Relaxed structures from a DFT study of Cu on W's site in free-standing monolayer 2H-WS2

They can include metastable forms and reference structures, such as a clean host or a free molecule. Learned potentials proposed many of the starting structures, and made any amorphous part.

A slab (CuS72W35, charge +2, net moment 1 μB), relaxed in r2SCAN+rVV10:
108
Lattice="19.0199 0 0 -9.5099 16.4717 0 0 0 19" pbc="T T F"
S 7.735 15.446 7.788
S 12.672 1.839 7.941
S 15.889 1.842 7.939
S 7.93 10.054 7.944
S 6.272 12.74 7.896
S 3.13 12.787 7.936
S 9.54 12.838 7.941
S 4.66 15.531 7.895
S 6.33 1.836 8.003
S 9.5 1.836 7.968
S -1.57 4.612 7.983
S 1.594 4.586 8.013
S 4.756 4.563 8.003
S 7.922 4.574 7.979
S 11.092 4.579 7.961
S 14.268 4.581 7.954
S -3.169 7.326 7.97
S 0.003 7.324 7.984
S 3.171 7.314 7.984
S 6.341 7.309 7.969
S 9.512 7.317 7.962
S 12.68 7.321 7.958
S 4.739 10.041 7.954
S -4.75 10.064 7.971
S -1.587 10.065 7.972
S 1.574 10.055 7.967
S 11.102 10.065 7.957
S -6.3 12.805 7.985
S -3.165 12.812 7.985
S -0.015 12.806 7.967
S -4.741 15.558 8.014
S -1.591 15.56 7.983
S 1.555 15.554 7.953
S 0.002 1.813 8.123
S 3.143 1.814 8.071
S -7.938 15.564 8.124
W 7.846 13.709 9.404
W 6.286 16.411 9.402
W 9.51 0.006 9.534
W 12.66 0.004 9.501
W 7.932 2.749 9.549
W 11.097 2.746 9.522
W 14.273 2.737 9.502
W 6.347 5.494 9.55
W 9.514 5.492 9.531
W 12.682 5.492 9.523
W 15.841 5.496 9.535
W -1.587 8.241 9.541
W 1.587 8.241 9.545
W 4.761 8.232 9.536
W 7.927 8.236 9.524
W 11.097 8.236 9.524
W 14.26 8.232 9.53
W -3.166 10.976 9.542
W -0.002 10.979 9.536
W 3.161 10.974 9.52
W 6.334 10.961 9.503
W 9.507 10.991 9.505
W 12.681 10.97 9.538
W -1.579 13.725 9.545
W 1.575 13.721 9.519
W 4.725 13.709 9.475
W 6.358 0.007 9.567
W 4.759 2.747 9.587
W -1.582 2.82 9.562
W 1.587 2.819 9.631
W 0.005 5.512 9.566
W 3.186 5.502 9.567
W -7.858 13.69 9.565
W -4.733 13.72 9.567
W -6.275 16.435 9.632
Cu 0.291 0.168 9.808
S 7.943 15.567 10.909
S 15.866 1.775 11.033
S 6.323 12.813 11.033
S 9.471 12.852 11.036
S 4.749 15.542 11.032
S 6.366 1.838 11.133
S 9.527 1.835 11.102
S 12.691 1.827 11.073
S -1.604 4.627 11.129
S 4.775 4.593 11.134
S 7.941 4.583 11.108
S 11.102 4.575 11.089
S 14.259 4.558 11.084
S -3.18 7.326 11.099
S -0.003 7.348 11.118
S 3.181 7.344 11.115
S 6.353 7.332 11.103
S 9.513 7.325 11.09
S 12.675 7.317 11.093
S -4.754 10.053 11.101
S -1.583 10.066 11.106
S 1.588 10.074 11.101
S 4.756 10.071 11.085
S 7.928 10.076 11.076
S 11.077 10.068 11.087
S -6.304 12.769 11.131
S -3.147 12.795 11.118
S 0.009 12.809 11.1
S 3.17 12.811 11.074
S -1.558 15.554 11.115
S 1.591 15.554 11.084
S 3.184 1.838 11.172
S 0 1.982 11.211
S 1.603 4.653 11.159
S -7.793 15.481 11.212
S -4.678 15.533 11.16

A slab (CuS72W35, charge +2, net moment 3 μB), relaxed in r2SCAN+rVV10:
108
Lattice="19.0199 0 0 -9.5099 16.4717 0 0 0 19" pbc="T T F"
S 6.337 1.835 7.933
S 9.51 1.832 7.932
S 12.683 1.834 7.934
S -1.592 4.638 7.922
S 1.591 4.638 7.922
S 4.758 4.574 7.934
S 7.925 4.573 7.935
S 11.094 4.573 7.935
S 14.261 4.573 7.935
S -3.176 7.335 7.934
S 0 7.35 7.932
S 3.176 7.335 7.934
S 6.342 7.316 7.932
S 9.51 7.312 7.934
S 12.677 7.316 7.932
S -4.754 10.062 7.933
S -1.586 10.075 7.933
S 1.585 10.075 7.933
S 4.753 10.062 7.933
S 7.922 10.05 7.934
S 11.096 10.05 7.934
S -6.321 12.79 7.925
S -3.162 12.808 7.933
S 0 12.815 7.933
S 3.162 12.808 7.934
S 6.321 12.79 7.926
S 9.509 12.788 7.936
S -4.73 15.54 7.924
S 4.73 15.54 7.926
S -1.582 15.56 7.936
S 1.582 15.56 7.937
S 3.141 1.822 7.951
S 15.878 1.822 7.951
S -0.001 1.933 7.959
S -7.917 15.539 7.983
S 7.916 15.539 7.984
W 6.341 0.007 9.499
W 9.51 0.007 9.499
W 12.678 0.007 9.5
Cu 0.001 0.114 9.501
W 4.747 2.742 9.499
W 7.925 2.743 9.499
W 11.094 2.743 9.5
W 14.272 2.743 9.5
W -1.588 2.846 9.501
W 1.587 2.847 9.5
W 0 5.526 9.5
W 3.182 5.506 9.499
W 6.339 5.49 9.499
W 9.51 5.486 9.499
W 12.68 5.49 9.5
W 15.838 5.506 9.5
W 4.761 8.237 9.499
W 7.925 8.225 9.499
W 11.094 8.225 9.499
W 14.258 8.237 9.499
W -1.589 8.251 9.499
W 1.588 8.251 9.499
W -3.171 10.981 9.499
W 0 10.987 9.499
W 3.17 10.981 9.5
W 6.337 10.967 9.5
W 9.51 10.961 9.5
W 12.682 10.967 9.499
W -4.746 13.718 9.499
W -1.581 13.728 9.499
W 1.581 13.728 9.5
W 4.746 13.719 9.5
W 7.902 13.663 9.5
W 11.117 13.663 9.499
W -6.292 16.428 9.5
W 6.292 16.429 9.5
S 3.142 1.822 11.048
S 15.878 1.823 11.049
S 0 1.936 11.044
S -7.916 15.54 11.015
S 7.918 15.541 11.015
S 6.337 1.834 11.065
S 9.509 1.832 11.067
S 12.682 1.835 11.066
S -1.592 4.639 11.078
S 1.592 4.639 11.078
S 4.758 4.574 11.064
S 7.925 4.573 11.063
S 11.094 4.573 11.064
S 14.261 4.574 11.065
S -3.176 7.335 11.065
S 0 7.35 11.067
S 3.176 7.335 11.065
S 6.342 7.316 11.066
S 9.51 7.312 11.065
S 12.677 7.316 11.067
S 7.923 10.05 11.066
S -4.754 10.062 11.066
S -1.586 10.075 11.066
S 1.585 10.075 11.066
S 4.753 10.062 11.066
S 11.097 10.05 11.065
S -6.321 12.79 11.073
S -3.162 12.808 11.065
S -0.001 12.815 11.066
S 3.161 12.808 11.066
S 6.321 12.79 11.074
S 9.51 12.788 11.063
S -4.73 15.54 11.074
S 4.73 15.54 11.075
S -1.583 15.56 11.062
S 1.582 15.56 11.063

A slab (CuS72W35, net moment 1 μB), relaxed in r2SCAN+rVV10:
108
Lattice="19.0199 0 0 -9.5099 16.4717 0 0 0 19" pbc="T T F"
S 3.178 1.834 7.743
S 6.364 1.83 7.786
S 9.529 1.831 7.821
S -0.005 1.966 7.754
S -1.606 4.617 7.818
S 1.594 4.643 7.776
S 4.767 4.595 7.785
S 7.94 4.584 7.811
S 11.105 4.574 7.835
S 14.268 4.554 7.849
S -3.178 7.325 7.835
S -0.006 7.345 7.814
S 3.174 7.343 7.809
S 6.35 7.336 7.821
S 9.514 7.33 7.835
S 12.677 7.319 7.84
S -4.755 10.056 7.836
S -1.586 10.065 7.828
S 1.583 10.072 7.83
S 4.751 10.071 7.842
S 11.079 10.079 7.85
S -6.314 12.771 7.818
S -3.152 12.793 7.815
S 0.005 12.805 7.83
S -7.81 15.482 7.754
S -4.693 15.529 7.776
S -1.563 15.548 7.809
S 1.588 15.549 7.842
S 12.699 1.822 7.855
S 15.882 1.764 7.907
S 7.929 10.086 7.856
S 3.164 12.807 7.857
S 6.32 12.811 7.91
S 9.469 12.871 7.907
S 4.745 15.539 7.909
S 7.929 15.558 8.059
W 4.76 2.748 9.327
W 1.594 2.788 9.287
W -6.298 16.458 9.288
W 6.36 0 9.357
W 9.505 0 9.388
W 7.93 2.748 9.367
W 11.099 2.744 9.4
W 14.278 2.734 9.427
W -1.538 2.794 9.369
W -3.178 5.502 9.402
W 0.001 5.515 9.366
W 3.181 5.507 9.357
W 6.345 5.493 9.367
W 9.513 5.492 9.389
W 12.683 5.488 9.404
W -1.586 8.241 9.392
W 1.584 8.239 9.383
W 4.753 8.231 9.387
W 7.927 8.239 9.4
W 11.095 8.239 9.404
W 14.263 8.234 9.402
W -6.333 10.968 9.403
W -3.166 10.977 9.393
W -0.005 10.977 9.395
W 3.156 10.971 9.409
W 6.324 10.955 9.428
W 9.508 10.997 9.428
W -7.859 13.742 9.368
W -4.733 13.714 9.366
W -1.583 13.723 9.384
W 1.57 13.718 9.409
W 3.14 16.47 9.428
W 4.711 13.701 9.46
W 7.844 13.715 9.533
W 6.29 16.406 9.533
Cu 9.213 16.302 9.927
S 3.156 1.822 10.851
S 6.329 1.836 10.912
S 9.497 1.835 10.947
S 0.02 1.861 10.89
S -1.572 4.608 10.946
S 1.598 4.577 10.904
S 4.755 4.562 10.912
S 7.919 4.572 10.937
S 0.004 7.323 10.948
S 3.168 7.311 10.941
S 6.338 7.307 10.947
S -6.306 12.806 10.947
S -3.166 12.813 10.948
S -7.889 15.559 10.889
S -4.747 15.566 10.905
S -1.594 15.559 10.942
S 12.672 1.838 10.982
S 15.891 1.846 10.99
S 11.09 4.576 10.96
S 14.268 4.578 10.973
S -3.168 7.329 10.964
S 9.509 7.315 10.96
S 12.678 7.319 10.967
S 4.731 10.033 10.973
S -4.746 10.063 10.964
S -1.587 10.064 10.96
S 1.57 10.052 10.961
S 7.928 10.054 10.982
S 11.099 10.066 10.974
S 6.26 12.727 11.032
S -0.019 12.805 10.961
S 3.119 12.781 10.995
S 9.545 12.838 10.99
S 4.642 15.529 11.033
S 1.545 15.552 10.973
S 7.633 15.387 11.257

A slab (CuS72W35, net moment 3 μB), relaxed in r2SCAN+rVV10:
108
Lattice="19.0199 0 0 -9.5099 16.4717 0 0 0 19" pbc="T T F"
S 7.758 15.451 7.829
S 12.684 1.83 7.942
S 15.902 1.826 7.95
S 4.735 10.045 7.948
S 7.925 10.058 7.942
S 6.275 12.748 7.907
S 3.129 12.787 7.937
S 9.53 12.831 7.947
S 4.67 15.525 7.908
S 3.173 1.833 8.022
S 6.342 1.836 7.984
S 9.51 1.832 7.962
S -1.567 4.609 7.97
S 1.601 4.601 7.987
S 4.762 4.576 7.983
S 7.93 4.575 7.966
S 11.101 4.575 7.955
S 14.276 4.571 7.951
S -3.168 7.327 7.961
S 0.003 7.331 7.97
S 3.17 7.322 7.969
S 6.342 7.316 7.961
S 9.515 7.318 7.955
S 12.684 7.319 7.953
S -4.752 10.068 7.961
S -1.59 10.067 7.963
S 1.571 10.059 7.96
S 11.099 10.068 7.952
S -6.317 12.815 7.97
S -3.169 12.813 7.972
S -0.017 12.806 7.96
S 1.558 15.55 7.95
S -4.743 15.561 7.989
S -1.59 15.558 7.97
S 0.022 1.859 8.056
S -7.929 15.572 8.062
W 7.852 13.699 9.436
W 6.3 16.393 9.428
W 6.356 0.003 9.547
W 9.509 0 9.526
W 7.937 2.749 9.534
W 11.106 2.743 9.516
W 14.281 2.729 9.501
W -1.559 2.806 9.544
W -3.171 5.497 9.524
W 0.009 5.518 9.546
W 3.185 5.512 9.546
W 6.351 5.496 9.534
W 9.519 5.492 9.521
W 12.689 5.488 9.515
W -1.587 8.243 9.529
W 1.586 8.243 9.533
W 4.756 8.235 9.525
W 7.93 8.238 9.515
W 11.1 8.236 9.515
W 14.263 8.236 9.521
W -6.338 10.978 9.524
W -3.17 10.979 9.529
W -0.007 10.98 9.527
W 3.156 10.973 9.516
W 6.323 10.958 9.502
W 9.504 10.986 9.503
W -7.887 13.704 9.544
W -4.74 13.725 9.545
W -1.584 13.726 9.533
W 1.571 13.718 9.516
W 4.716 13.701 9.483
W 3.148 16.467 9.502
W 1.617 2.816 9.586
W 4.771 2.756 9.559
W -6.283 16.468 9.584
Cu 0.321 0.216 9.713
S 7.922 15.544 10.928
S 15.885 1.776 11.031
S 6.311 12.797 11.045
S 9.478 12.838 11.042
S 4.736 15.534 11.041
S 3.197 1.846 11.134
S 6.365 1.837 11.11
S 9.528 1.833 11.089
S 12.697 1.823 11.07
S -1.592 4.62 11.106
S 1.605 4.642 11.131
S 4.775 4.595 11.11
S 7.942 4.583 11.093
S 11.107 4.573 11.079
S 14.27 4.555 11.075
S -3.177 7.326 11.087
S -0.002 7.346 11.102
S 3.179 7.342 11.101
S 6.352 7.331 11.088
S 9.517 7.325 11.079
S 12.68 7.317 11.081
S -4.758 10.06 11.088
S -1.588 10.068 11.094
S 1.581 10.072 11.091
S 4.749 10.066 11.081
S 7.924 10.072 11.07
S 11.083 10.07 11.076
S -6.32 12.788 11.106
S -3.158 12.802 11.101
S 0 12.808 11.091
S 3.158 12.804 11.074
S -4.706 15.544 11.128
S -1.569 15.555 11.101
S 1.583 15.551 11.08
S 0.015 1.969 11.171
S -7.834 15.509 11.163

A slab (CuS72W35, net moment 1 μB), relaxed in r2SCAN+rVV10:
108
Lattice="19.0199 0 0 -9.5099 16.4717 0 0 0 19" pbc="T T F"
S 0.006 1.978 7.795
S 3.189 1.801 7.929
S 6.348 1.824 7.945
S 9.508 1.829 7.943
S 12.668 1.823 7.936
S 15.833 1.803 7.907
S -1.603 4.634 7.886
S 1.607 4.628 7.894
S 4.766 4.582 7.933
S 7.928 4.579 7.946
S 11.089 4.579 7.943
S 14.253 4.584 7.923
S -3.178 7.339 7.934
S 0.001 7.349 7.922
S 3.178 7.336 7.939
S -1.587 10.073 7.949
S 1.585 10.072 7.95
S 1.574 15.548 7.948
S 6.348 7.33 7.956
S 9.509 7.332 7.964
S 12.67 7.332 7.953
S -4.758 10.068 7.966
S 4.756 10.066 7.967
S 7.937 10.083 7.989
S 11.082 10.085 7.989
S -6.329 12.803 7.998
S -3.166 12.805 7.967
S -0.002 12.808 7.954
S 3.162 12.802 7.964
S 6.327 12.799 7.993
S -4.736 15.532 7.971
S -1.581 15.549 7.951
S 4.72 15.526 7.958
S 9.51 12.866 8.07
S -7.934 15.563 8.103
S 7.922 15.561 8.103
W -1.571 2.77 9.392
W 1.578 2.768 9.408
W 9.508 0 9.511
W 7.927 2.746 9.507
W 11.093 2.746 9.503
W 14.266 2.749 9.479
W 4.756 2.75 9.495
W -3.177 5.5 9.482
W 0 5.507 9.461
W 3.176 5.501 9.49
W 6.342 5.491 9.508
W 9.51 5.491 9.513
W 12.678 5.491 9.502
W -4.754 8.231 9.515
W -1.584 8.237 9.501
W 1.583 8.237 9.503
W 4.753 8.231 9.518
W 7.924 8.237 9.533
W 11.095 8.237 9.531
W -6.331 10.966 9.548
W -3.162 10.974 9.525
W -0.001 10.978 9.516
W 3.16 10.973 9.526
W 6.329 10.965 9.548
W -4.732 13.709 9.55
W -1.578 13.723 9.522
W 1.575 13.722 9.52
W 4.729 13.708 9.544
W -3.153 16.468 9.519
W 3.15 16.468 9.512
W 6.262 16.467 9.524
W 3.239 0.002 9.553
W 9.51 10.989 9.574
W -7.839 13.712 9.621
W 7.837 13.707 9.617
Cu 9.508 16.043 9.774
S -0.005 1.723 10.872
S 3.144 1.858 11.042
S 15.881 1.85 11.016
S -1.575 4.558 11.01
S 1.571 4.563 11.018
S 6.338 1.84 11.069
S 9.512 1.835 11.071
S 12.687 1.841 11.06
S 4.749 4.576 11.062
S 7.924 4.573 11.072
S 11.098 4.573 11.068
S 14.272 4.571 11.051
S -3.162 7.308 11.064
S -0.002 7.307 11.055
S 3.16 7.311 11.069
S 6.335 7.31 11.083
S 9.51 7.311 11.088
S 12.686 7.308 11.079
S -4.735 10.042 11.093
S 4.734 10.044 11.095
S -1.577 10.051 11.079
S 1.575 10.052 11.08
S 7.917 10.052 11.114
S 11.102 10.051 11.114
S -6.27 12.757 11.142
S -3.14 12.796 11.098
S -0.001 12.804 11.084
S 3.14 12.798 11.096
S 6.267 12.759 11.139
S 9.508 12.819 11.149
S -4.7 15.551 11.111
S -1.572 15.558 11.082
S 1.572 15.559 11.079
S 4.705 15.553 11.1
S -7.768 15.478 11.205
S 7.774 15.478 11.196

A slab (CuS72W35, net moment 1 μB), relaxed in r2SCAN+rVV10:
108
Lattice="19.0199 0 0 -9.5099 16.4717 0 0 0 19" pbc="T T F"
S -0.001 2.168 7.743
S 3.162 1.785 8.012
S 6.339 1.824 8.028
S 9.507 1.83 8.034
S 12.676 1.824 8.026
S 15.855 1.785 8.009
S 4.764 4.576 8.02
S 7.926 4.577 8.042
S 11.088 4.578 8.041
S 14.251 4.577 8.018
S -1.62 4.685 7.969
S 1.616 4.685 7.97
S -3.189 7.356 8.028
S -0.002 7.377 8.007
S 3.184 7.355 8.029
S -1.592 10.083 8.04
S 1.587 10.083 8.04
S -0.003 12.811 8.041
S -1.581 15.548 8.037
S 1.576 15.548 8.036
S 6.348 7.327 8.054
S 9.508 7.326 8.065
S 12.667 7.328 8.053
S -4.765 10.07 8.06
S 4.76 10.07 8.06
S 7.934 10.071 8.089
S 11.082 10.071 8.089
S -6.347 12.797 8.097
S -3.172 12.804 8.054
S 3.168 12.804 8.052
S 6.343 12.797 8.096
S -7.911 15.522 8.112
S -4.736 15.527 8.055
S 4.731 15.527 8.052
S 7.907 15.522 8.109
S 9.508 12.826 8.151
Cu -0.003 0.344 9.073
W -1.556 2.819 9.467
W 1.552 2.819 9.469
W -0.002 5.539 9.542
W 6.352 -0.001 9.599
W 9.508 0 9.598
W 12.664 -0.001 9.597
W 4.737 2.737 9.575
W 7.919 2.742 9.597
W 11.096 2.742 9.596
W 14.278 2.737 9.572
W 3.182 5.515 9.574
W 6.335 5.485 9.602
W 9.508 5.485 9.612
W 12.68 5.485 9.6
W 15.834 5.515 9.573
W 4.755 8.237 9.614
W 7.923 8.229 9.634
W 11.093 8.228 9.634
W 14.26 8.237 9.614
W -1.588 8.251 9.593
W 1.584 8.251 9.593
W -3.168 10.979 9.618
W -0.002 10.985 9.607
W 3.164 10.979 9.618
W 6.329 10.962 9.644
W 12.687 10.961 9.645
W -4.736 13.712 9.635
W -1.582 13.723 9.608
W 1.577 13.723 9.607
W 4.732 13.712 9.633
W -6.323 16.405 9.633
W 6.319 16.405 9.63
W 9.508 10.974 9.674
W -7.893 13.695 9.714
W 7.89 13.695 9.713
S -0.003 1.822 10.941
S 3.095 1.833 11.095
S 12.697 1.835 11.15
S 15.92 1.833 11.092
S -1.578 4.59 11.092
S 1.572 4.59 11.093
S 4.737 4.56 11.147
S 14.278 4.559 11.145
S -0.002 7.326 11.145
S 6.319 1.835 11.152
S 9.508 1.831 11.16
S 7.917 4.565 11.166
S 11.099 4.564 11.165
S -3.165 7.319 11.159
S 3.161 7.32 11.16
S 6.33 7.302 11.18
S 9.508 7.301 11.19
S 12.686 7.302 11.18
S -4.739 10.049 11.192
S 4.735 10.05 11.192
S 7.911 10.044 11.215
S 11.104 10.043 11.216
S -1.58 10.063 11.172
S 1.576 10.063 11.172
S -6.288 12.768 11.225
S -3.147 12.803 11.187
S -0.002 12.811 11.173
S 3.144 12.803 11.186
S 6.283 12.769 11.224
S -7.807 15.492 11.248
S 7.802 15.492 11.246
S -4.71 15.552 11.184
S -1.578 15.559 11.165
S 1.575 15.56 11.164
S 4.706 15.553 11.181
S 9.507 12.8 11.257

A slab (CuS72W35, net moment 5 μB), relaxed in r2SCAN+rVV10:
108
Lattice="19.0199 0 0 -9.5099 16.4717 0 0 0 19" pbc="T T F"
S 3.167 1.828 7.946
S 6.343 1.83 7.937
S 9.509 1.829 7.936
S 12.675 1.83 7.937
S 15.851 1.828 7.947
S -1.587 4.603 7.925
S 1.585 4.603 7.925
S 4.756 4.577 7.936
S 7.925 4.574 7.937
S 11.093 4.575 7.937
S 14.261 4.577 7.937
S -3.173 7.325 7.936
S -0.001 7.331 7.936
S 3.17 7.325 7.935
S 6.339 7.319 7.936
S 9.509 7.319 7.937
S 12.678 7.319 7.936
S -4.752 10.061 7.935
S -1.584 10.066 7.935
S 1.582 10.066 7.935
S 4.75 10.061 7.936
S 7.922 10.061 7.937
S 11.095 10.061 7.937
S -6.316 12.795 7.925
S -3.161 12.804 7.936
S -0.001 12.808 7.935
S 3.158 12.804 7.936
S 6.314 12.795 7.925
S 9.509 12.812 7.946
S -4.73 15.541 7.925
S 4.728 15.542 7.925
S -1.58 15.554 7.936
S 1.578 15.554 7.936
S -0.002 1.852 7.973
S -7.905 15.543 7.972
S 7.903 15.545 7.974
Cu -0.001 -0.001 9.501
W 9.509 -0.001 9.5
W 4.759 2.747 9.5
W 7.926 2.744 9.499
W 11.092 2.744 9.5
W 14.259 2.747 9.5
W -1.606 2.803 9.5
W 1.604 2.802 9.5
W -3.173 5.499 9.5
W -0.001 5.504 9.499
W 3.171 5.499 9.499
W 6.34 5.491 9.499
W 9.509 5.489 9.499
W 12.678 5.491 9.5
W -1.587 8.24 9.5
W 1.585 8.24 9.499
W 4.754 8.234 9.499
W 7.923 8.233 9.499
W 11.095 8.233 9.499
W 14.263 8.234 9.499
W -6.334 10.974 9.499
W -3.167 10.976 9.499
W -0.001 10.98 9.5
W 3.165 10.976 9.5
W 6.331 10.974 9.5
W 9.509 10.975 9.5
W -7.885 13.679 9.5
W -4.743 13.718 9.499
W -1.58 13.723 9.5
W 1.578 13.723 9.5
W 4.741 13.718 9.5
W 7.883 13.679 9.501
W -6.28 16.458 9.5
W -3.162 16.467 9.5
W 3.16 16.467 9.5
W 6.278 16.458 9.5
S -0.002 1.853 11.027
S -7.904 15.543 11.028
S 7.904 15.545 11.027
S 3.167 1.828 11.054
S 6.343 1.83 11.062
S 9.509 1.83 11.063
S 12.675 1.83 11.063
S 15.851 1.828 11.054
S -1.587 4.604 11.075
S 1.585 4.603 11.074
S 4.757 4.577 11.062
S 7.925 4.575 11.062
S 11.093 4.575 11.062
S 14.261 4.577 11.063
S -3.173 7.325 11.063
S -0.001 7.331 11.063
S 3.171 7.325 11.063
S 6.34 7.319 11.063
S 9.509 7.319 11.062
S 12.678 7.319 11.063
S -4.752 10.061 11.063
S -1.584 10.066 11.064
S 1.582 10.066 11.064
S 4.75 10.06 11.064
S 7.922 10.061 11.062
S 11.095 10.061 11.062
S -6.316 12.795 11.074
S -3.161 12.804 11.063
S -0.001 12.808 11.065
S 3.159 12.804 11.063
S 6.314 12.795 11.075
S 9.509 12.812 11.054
S -4.73 15.541 11.075
S 4.728 15.541 11.075
S -1.58 15.554 11.064
S 1.578 15.554 11.064

A slab (CuS72W35, charge +1, net moment 2 μB), relaxed in r2SCAN+rVV10:
108
Lattice="19.0199 0 0 -9.5099 16.4717 0 0 0 19" pbc="T T F"
S 0.007 2.005 7.816
S 3.186 1.809 7.939
S 12.68 1.825 7.95
S 15.86 1.787 7.938
S 1.61 4.645 7.91
S 4.767 4.583 7.944
S 14.261 4.576 7.94
S -1.603 4.651 7.906
S 0 7.356 7.938
S 6.349 1.827 7.953
S 9.512 1.83 7.952
S 7.932 4.576 7.956
S 11.095 4.575 7.955
S -3.179 7.341 7.952
S 3.178 7.339 7.951
S 6.348 7.324 7.964
S 9.512 7.324 7.97
S 12.675 7.324 7.963
S -4.76 10.068 7.975
S -1.59 10.075 7.961
S 1.582 10.073 7.961
S 4.753 10.06 7.973
S 7.934 10.07 7.988
S 11.085 10.072 7.989
S -6.332 12.8 7.994
S -3.171 12.807 7.974
S -0.005 12.81 7.963
S 3.158 12.8 7.971
S 6.317 12.784 7.991
S 9.506 12.844 8.046
S -4.743 15.537 7.975
S 1.576 15.55 7.959
S 4.723 15.523 7.969
S -1.584 15.552 7.96
S 7.895 15.525 8.069
S -7.945 15.563 8.089
W -1.542 2.794 9.413
W 1.586 2.79 9.428
W 6.351 0.001 9.527
W 9.508 0.003 9.521
W 7.93 2.745 9.518
W 11.098 2.742 9.516
W 14.28 2.742 9.498
W 4.757 2.751 9.506
W 0.002 5.519 9.482
W 3.182 5.507 9.505
W 6.345 5.489 9.519
W 9.513 5.487 9.524
W 12.684 5.486 9.517
W 15.84 5.502 9.503
W -1.585 8.243 9.517
W 1.584 8.241 9.518
W 4.756 8.23 9.528
W 7.926 8.23 9.538
W 11.096 8.23 9.538
W 14.262 8.233 9.528
W -3.168 10.977 9.535
W -0.004 10.982 9.528
W 3.161 10.972 9.535
W -1.583 13.726 9.53
W 1.574 13.723 9.529
W 4.73 13.703 9.548
W 6.274 16.434 9.545
W 3.155 16.47 9.524
W 3.224 0 9.553
W 6.33 10.957 9.551
W 9.509 10.979 9.567
W 12.681 10.967 9.552
W -7.86 13.705 9.598
W -4.743 13.715 9.551
W 7.843 13.683 9.599
Cu 9.471 16.096 9.757
S 0.004 1.779 10.914
S 15.899 1.83 11.031
S -1.574 4.576 11.035
S 1.579 4.58 11.039
S 6.34 1.84 11.08
S 9.514 1.834 11.083
S 12.694 1.838 11.075
S 3.148 1.855 11.052
S 4.754 4.576 11.075
S 7.928 4.571 11.084
S 11.101 4.569 11.082
S 14.275 4.565 11.071
S -3.166 7.316 11.081
S -0.001 7.319 11.074
S 3.165 7.317 11.084
S 6.339 7.308 11.094
S 9.512 7.307 11.097
S 12.685 7.306 11.092
S -4.744 10.049 11.103
S 4.737 10.043 11.103
S 7.921 10.046 11.116
S 11.098 10.048 11.117
S -1.582 10.06 11.093
S 1.575 10.058 11.093
S -6.291 12.77 11.138
S -3.152 12.803 11.104
S -0.004 12.809 11.095
S 3.14 12.797 11.104
S 6.274 12.753 11.139
S 9.506 12.81 11.139
S 4.698 15.541 11.11
S -4.714 15.553 11.113
S -1.577 15.56 11.091
S 1.572 15.558 11.089
S -7.822 15.502 11.172
S 7.782 15.467 11.184

A slab (CuS72W35, charge +1), relaxed in r2SCAN+rVV10:
108
Lattice="19.0199 0 0 -9.5099 16.4717 0 0 0 19" pbc="T T F"
S 3.149 1.818 7.734
S -0.008 1.992 7.746
S -7.789 15.469 7.747
S 6.356 1.828 7.778
S 9.526 1.83 7.818
S -1.613 4.62 7.816
S 4.762 4.589 7.778
S 7.934 4.58 7.807
S 11.1 4.572 7.832
S 14.261 4.555 7.847
S 1.592 4.669 7.767
S -3.181 7.328 7.829
S 6.348 7.334 7.818
S 9.51 7.326 7.832
S 12.673 7.316 7.835
S -0.007 7.352 7.809
S 3.176 7.35 7.807
S -4.754 10.052 7.829
S -1.583 10.067 7.823
S 1.589 10.078 7.828
S 4.757 10.078 7.844
S 11.076 10.072 7.847
S -6.315 12.764 7.816
S -3.146 12.789 7.81
S 0.013 12.808 7.828
S -4.67 15.515 7.767
S -1.556 15.547 7.807
S 1.597 15.552 7.844
S 12.696 1.823 7.855
S 15.876 1.775 7.91
S 7.927 10.083 7.855
S 3.176 12.814 7.859
S 6.337 12.823 7.918
S 9.476 12.861 7.91
S 4.764 15.547 7.918
S 7.984 15.59 8.091
W 4.742 2.737 9.314
W 1.553 2.817 9.264
W -6.293 16.408 9.264
W 6.361 0.002 9.353
W 9.509 0.002 9.387
W 12.657 0.003 9.432
W 7.922 2.744 9.363
W 11.094 2.745 9.399
W 14.27 2.737 9.43
W -1.567 2.807 9.383
W -0.003 5.522 9.362
W 3.183 5.508 9.353
W 6.338 5.488 9.363
W 9.508 5.489 9.386
W 12.677 5.489 9.401
W 15.836 5.506 9.398
W -1.588 8.243 9.388
W 1.584 8.244 9.381
W 4.756 8.234 9.387
W 7.924 8.235 9.399
W 11.092 8.234 9.401
W 14.26 8.232 9.397
W -3.165 10.974 9.388
W -0.002 10.98 9.393
W 3.162 10.976 9.41
W 6.332 10.959 9.432
W 9.506 10.989 9.43
W 12.687 10.961 9.398
W -7.862 13.71 9.384
W -4.728 13.707 9.362
W -1.578 13.721 9.381
W 1.577 13.721 9.41
W 4.724 13.708 9.466
W 7.864 13.722 9.544
W 6.306 16.42 9.544
Cu 9.268 16.331 9.983
S 3.116 1.799 10.815
S 6.313 1.836 10.906
S 9.491 1.835 10.947
S 0.011 1.901 10.902
S 4.747 4.549 10.906
S -1.58 4.625 10.948
S 1.594 4.588 10.898
S 7.912 4.568 10.933
S 0.003 7.329 10.945
S 3.17 7.313 10.938
S 6.335 7.301 10.947
S -6.294 12.79 10.948
S -3.161 12.809 10.945
S -7.857 15.53 10.903
S -4.739 15.558 10.899
S -1.591 15.559 10.938
S 12.664 1.841 10.986
S 15.878 1.86 11.004
S 11.084 4.577 10.959
S 14.261 4.584 10.972
S -3.171 7.332 10.96
S 9.506 7.31 10.959
S 12.676 7.318 10.964
S 4.736 10.035 10.974
S 7.927 10.046 10.986
S -4.745 10.059 10.96
S -1.586 10.065 10.957
S 1.574 10.055 10.96
S 11.101 10.058 10.972
S 6.273 12.732 11.038
S -0.014 12.806 10.96
S 3.127 12.786 10.998
S 9.55 12.82 11.004
S 4.653 15.537 11.038
S 1.55 15.555 10.974
S 7.656 15.401 11.266
